Relaxed surfaces of AlVO3 (R-3)

Miller indices refer to the conventional cell with roughly a = 4.9 Å, c = 13.5 Å. A slab's termination, or an adsorbate's site, needn't be the most stable one. Unless it was free, the lattice is the bulk crystal's, which may come from another functional.

A (01-12) slab with OH added as an adsorbate (6 Al, 1 H, 19 O and 6 V atoms, net moment 1 μB), relaxed in r2SCAN with the first 20 atoms held:
32
Lattice="4.8784 0 0 0 5.3161 0 0 0 24.0303" pbc="T T F"
O 4.258 3.377 6.116
O 3.396 0.821 6.207
V 2.722 4.352 6.514
Al 0.008 1.708 6.657
O 1.035 0.238 7.069
O 1.591 2.736 7.098
V 0.087 4.029 7.844
Al 2.519 1.314 7.876
O 4.156 2.144 8.32
O 3.182 4.864 8.372
O 1.763 1.249 9.584
O 0.799 3.982 9.713
Al 2.439 4.793 10.05
V 0.01 2.109 10.131
O 3.958 0.545 10.776
O 3.358 3.372 10.755
V 2.428 1.809 11.399
Al 4.878 4.441 11.48
O 1.639 5.252 11.817
O 0.676 2.668 11.946
O 3.2 1.746 13.195
O 4.128 4.442 13.169
Al 4.847 2.482 13.65
V 2.405 5.278 13.651
O 0.937 1.105 14.416
O 1.441 3.7 14.393
V 4.619 4.766 14.995
Al 2.349 2.271 15.289
O 4.026 3.071 15.263
O 3.31 0.498 15.432
O 1.706 2.44 16.878
H 2.261 2.258 17.635

A (01-12) slab (6 Al, 18 O and 6 V atoms), relaxed in r2SCAN with the first 20 atoms held:
30
Lattice="4.8784 0 0 0 5.3161 0 0 0 24.0303" pbc="T T F"
O 4.258 3.377 6.116
O 3.396 0.821 6.207
V 2.722 4.352 6.514
Al 0.008 1.708 6.657
O 1.035 0.238 7.069
O 1.591 2.736 7.098
V 0.087 4.029 7.844
Al 2.519 1.314 7.876
O 4.156 2.144 8.32
O 3.182 4.864 8.372
O 1.763 1.249 9.584
O 0.799 3.982 9.713
Al 2.439 4.793 10.05
V 0.01 2.109 10.131
O 3.958 0.545 10.776
O 3.358 3.372 10.755
V 2.428 1.809 11.399
Al 4.878 4.441 11.48
O 1.639 5.252 11.817
O 0.676 2.668 11.946
O 3.16 1.773 13.212
O 4.132 4.371 13.159
Al 4.798 2.604 13.654
V 2.35 5.205 13.686
O 0.846 1.182 14.432
O 1.403 3.68 14.46
Al 2.429 2.209 14.873
V 4.593 4.882 15.017
O 3.919 3.097 15.323
O 3.057 0.541 15.415

A (01-12) slab (6 Al, 18 O and 6 V atoms), relaxed in HSE06+D4 with the first 20 atoms held:
30
Lattice="4.8784 0 0 0 5.3161 0 0 0 24.0303" pbc="T T F"
O 4.258 3.377 6.116
O 3.396 0.821 6.207
V 2.722 4.352 6.514
Al 0.008 1.708 6.657
O 1.035 0.238 7.069
O 1.591 2.736 7.098
V 0.087 4.029 7.844
Al 2.519 1.314 7.876
O 4.156 2.144 8.32
O 3.182 4.864 8.372
O 1.763 1.249 9.584
O 0.799 3.982 9.713
Al 2.439 4.793 10.05
V 0.01 2.109 10.131
O 3.958 0.545 10.776
O 3.358 3.372 10.755
V 2.428 1.809 11.399
Al 4.878 4.441 11.48
O 1.639 5.252 11.817
O 0.676 2.668 11.946
O 3.173 1.762 13.189
O 4.14 4.368 13.159
Al 4.807 2.593 13.645
V 2.354 5.195 13.655
O 0.868 1.167 14.408
O 1.419 3.668 14.441
Al 2.452 2.198 14.845
V 4.629 4.867 15.006
O 3.934 3.09 15.301
O 3.089 0.525 15.371

A (01-12) slab with OH added as an adsorbate (6 Al, 1 H, 19 O and 6 V atoms, net moment 1 μB), relaxed in HSE06+D4 with the first 20 atoms held:
32
Lattice="4.8784 0 0 0 5.3161 0 0 0 24.0303" pbc="T T F"
O 4.258 3.377 6.116
O 3.396 0.821 6.207
V 2.722 4.352 6.514
Al 0.008 1.708 6.657
O 1.035 0.238 7.069
O 1.591 2.736 7.098
V 0.087 4.029 7.844
Al 2.519 1.314 7.876
O 4.156 2.144 8.32
O 3.182 4.864 8.372
O 1.763 1.249 9.584
O 0.799 3.982 9.713
Al 2.439 4.793 10.05
V 0.01 2.109 10.131
O 3.958 0.545 10.776
O 3.358 3.372 10.755
V 2.428 1.809 11.399
Al 4.878 4.441 11.48
O 1.639 5.252 11.817
O 0.676 2.668 11.946
O 3.19 1.746 13.198
O 4.153 4.446 13.168
Al 4.848 2.447 13.634
V 2.404 5.252 13.616
O 0.962 1.089 14.388
O 1.453 3.7 14.378
V 4.671 4.739 14.963
Al 2.383 2.261 15.212
O 4.053 3.05 15.226
O 3.38 0.438 15.383
O 1.762 2.369 16.813
H 2.35 2.266 17.558
